Relaxed structures: Hg0.625Mg0.375Te/MgTe on CdTe(001)

Each layer is strained to the substrate's lattice, and an alloy is one quasirandom cell.

A superlattice of the two layers (Hg17Mg31Te48), relaxed in r2SCAN:
96
Lattice="9.232 0 0 0 9.232 0 0 0 38.477" pbc="T T T"
Hg 0.004 0 0.779
Hg 4.619 0.001 0.776
Mg 4.61 4.617 0.787
Hg 9.23 4.615 0.778
Te 2.309 0 2.428
Te 6.926 0 2.421
Te 2.33 4.616 2.397
Te 6.893 4.616 2.389
Hg 6.914 2.316 4.049
Hg 6.914 6.915 4.049
Hg 2.31 2.315 4.058
Hg 2.31 6.916 4.058
Te 4.618 2.312 5.724
Te 9.224 2.34 5.694
Te 4.618 6.92 5.724
Te 9.224 6.893 5.694
Mg 4.638 0 7.27
Hg 9.212 0 7.3
Mg 4.641 4.616 7.289
Mg 9.208 4.616 7.309
Te 2.314 4.616 8.824
Te 2.347 0 8.869
Te 6.876 0 8.938
Te 6.921 4.616 8.903
Hg 2.332 2.318 10.502
Mg 6.92 2.316 10.492
Hg 2.332 6.913 10.501
Mg 6.92 6.916 10.492
Te 4.659 2.35 12.133
Te 9.213 2.309 12.088
Te 4.659 6.883 12.133
Te 9.213 6.922 12.088
Hg 0.003 0 13.734
Hg 4.626 0 13.737
Hg 9.221 4.616 13.743
Mg 4.604 4.617 13.758
Te 2.311 0 15.37
Te 6.932 0 15.39
Te 2.321 4.616 15.356
Te 6.89 4.616 15.365
Hg 2.305 2.311 17.01
Hg 6.92 2.314 17.021
Hg 2.305 6.92 17.01
Hg 6.92 6.917 17.021
Te 0.001 2.31 18.672
Te 4.61 2.309 18.68
Te 0.001 6.922 18.672
Te 4.61 6.923 18.68
Mg 0.001 0 20.232
Mg 4.614 0 20.237
Mg 0.002 4.616 20.237
Mg 4.614 4.616 20.24
Te 2.305 0 21.817
Te 6.925 0 21.814
Te 2.307 4.616 21.821
Te 6.925 4.616 21.817
Mg 2.307 2.307 23.398
Mg 6.924 2.307 23.396
Mg 2.307 6.925 23.398
Mg 6.924 6.925 23.396
Te 4.616 2.308 24.979
Te 9.231 2.308 24.981
Te 4.616 6.925 24.979
Te 9.231 6.924 24.981
Mg -0.001 0 26.561
Mg 4.616 0 26.561
Mg -0.001 4.616 26.561
Mg 4.616 4.616 26.56
Te 2.307 0 28.144
Te 6.923 0 28.144
Te 2.307 4.616 28.144
Te 6.923 4.616 28.144
Mg 2.307 2.308 29.725
Mg 6.924 2.308 29.725
Mg 2.307 6.924 29.725
Mg 6.924 6.924 29.725
Te -0.001 2.306 31.309
Te 4.615 2.308 31.306
Te -0.001 6.926 31.309
Te 4.615 6.924 31.306
Mg 4.615 0 32.886
Mg 9.231 0 32.894
Mg -0.001 4.616 32.887
Mg 4.615 4.616 32.884
Te 2.311 0 34.471
Te 6.919 0 34.472
Te 2.308 4.616 34.467
Te 6.922 4.616 34.467
Mg 2.319 2.308 36.047
Mg 6.909 2.308 36.049
Mg 2.319 6.924 36.047
Mg 6.909 6.924 36.049
Te -0.001 2.306 37.596
Te 4.613 2.351 37.634
Te -0.001 6.925 37.596
Te 4.613 6.882 37.634
